Relaxed surfaces of Cs2Li2SeS (P4/nmm)

Miller indices refer to the conventional cell with roughly a = 4.6 Å, c = 15.8 Å. A slab's termination, or an adsorbate's site, needn't be the most stable one. Unless it was free, the lattice is the bulk crystal's, which may come from another functional.

A (001) slab (4 Cs, 4 Li, 2 S and 2 Se atoms), relaxed in r2SCAN:
12
Lattice="4.5668 0 0 0 4.5668 0 0 0 29.6312" pbc="T T F"
Cs 3.425 3.425 8.173
Se 1.142 1.142 9.624
Li 3.425 1.142 10.965
Li 1.142 3.425 10.965
S 3.425 3.425 12.196
Cs 1.142 1.142 13.579
Cs 3.425 3.425 16.052
S 1.142 1.142 17.436
Li 3.425 1.142 18.667
Li 1.142 3.425 18.667
Se 3.425 3.425 20.007
Cs 1.142 1.142 21.458

A (001) slab (4 Cs, 4 Li, 2 S and 2 Se atoms), relaxed in r2SCAN:
12
Lattice="4.5668 0 0 0 4.5668 0 0 0 29.7531" pbc="T T F"
Cs 3.425 3.425 8.186
S 1.142 1.142 9.575
Li 3.425 1.142 10.802
Li 1.142 3.425 10.802
Se 3.425 3.425 12.139
Cs 1.142 1.142 13.586
Cs 3.425 3.425 16.167
Se 1.142 1.142 17.614
Li 3.425 1.142 18.951
Li 1.142 3.425 18.951
S 3.425 3.425 20.178
Cs 1.142 1.142 21.567

A (001) slab (8 Cs, 8 Li, 4 S and 4 Se atoms), relaxed in r2SCAN with the first 12 atoms held:
24
Lattice="4.5668 0 0 0 4.5668 0 0 0 45.5433" pbc="T T F"
Cs 3.425 3.425 16.085
S 1.142 1.142 17.444
Li 3.425 1.142 18.676
Li 1.142 3.425 18.676
Se 3.425 3.425 20.021
Cs 1.142 1.142 21.441
Cs 3.425 3.425 24.102
Se 1.142 1.142 25.522
Li 3.425 1.142 26.867
Li 1.142 3.425 26.867
S 3.425 3.425 28.099
Cs 1.142 1.142 29.458
Cs 3.425 3.425 8.205
Se 1.142 1.142 9.656
Li 3.425 1.142 10.997
Li 1.142 3.425 10.997
S 3.425 3.425 12.233
Cs 1.142 1.142 13.613
Cs 3.425 3.425 31.93
S 1.142 1.142 33.31
Li 3.425 1.142 34.546
Li 1.142 3.425 34.546
Se 3.425 3.425 35.887
Cs 1.142 1.142 37.338
